Relaxed structures: AlSiTe

Shear strain was applied to AlSiTe between [1-100] and [0001]. The strain is the decrease of the right angle between them, in hundredths of a radian. Indices refer to the conventional cell of the ordered crystal (R-3m). Only the atoms relaxed in the strained cells.

AlSiTe (R-3m), +1.5% shear strain between [1-100] and [0001], relaxed in r2SCAN+rVV10 (VASP):
{"group": "C2/m", "cell": {"a": 6.917, "b": 3.993, "c": 11.986, "beta": 100.23}, "sites": [["Al", "4i", 0.2416, 0, 0.737], ["Si", "4i", 0.1763, 0, 0.531], ["Te", "4i", 0.109, 0.5, 0.8468]]}

AlSiTe (R-3m), +1.5% shear strain between [1-100] and [0001], relaxed in rev-vdW-DF2 (VASP):
{"group": "C2/m", "cell": {"a": 6.939, "b": 4.006, "c": 11.943, "beta": 100.31}, "sites": [["Al", "4i", 0.2427, 0, 0.7391], ["Si", "4i", 0.1764, 0, 0.5314], ["Te", "4i", 0.1109, 0.5, 0.8513]]}

AlSiTe (R-3m), +3% shear strain between [1-100] and [0001], relaxed in r2SCAN+rVV10 (VASP):
{"group": "C2/m", "cell": {"a": 6.917, "b": 3.993, "c": 11.953, "beta": 99.4}, "sites": [["Al", "4i", 0.2377, 0, 0.7369], ["Si", "4i", 0.1756, 0, 0.531], ["Te", "4i", 0.1026, 0.5, 0.8467]]}

AlSiTe (R-3m), +3% shear strain between [1-100] and [0001], relaxed in rev-vdW-DF2 (VASP):
{"group": "C2/m", "cell": {"a": 6.94, "b": 4.006, "c": 11.91, "beta": 99.48}, "sites": [["Al", "4i", 0.2393, 0, 0.739], ["Si", "4i", 0.1757, 0, 0.5314], ["Te", "4i", 0.1049, 0.5, 0.8512]]}

AlSiTe (R-3m), +4.5% shear strain between [1-100] and [0001], relaxed in r2SCAN+rVV10 (VASP) (doubtful: two programs disagree under rev-vdW-DF2):
{"group": "C2/m", "cell": {"a": 6.918, "b": 3.993, "c": 11.92, "beta": 98.57}, "sites": [["Al", "4i", 0.2341, 0, 0.7368], ["Si", "4i", 0.1748, 0, 0.5309], ["Te", "4i", 0.0964, 0.5, 0.8465]]}

AlSiTe (R-3m), +4.5% shear strain between [1-100] and [0001], relaxed in rev-vdW-DF2 (VASP) (doubtful: two programs disagree under rev-vdW-DF2):
{"group": "C2/m", "cell": {"a": 6.941, "b": 4.006, "c": 11.878, "beta": 98.64}, "sites": [["Al", "4i", 0.2361, 0, 0.7388], ["Si", "4i", 0.175, 0, 0.5313], ["Te", "4i", 0.0992, 0.5, 0.8509]]}
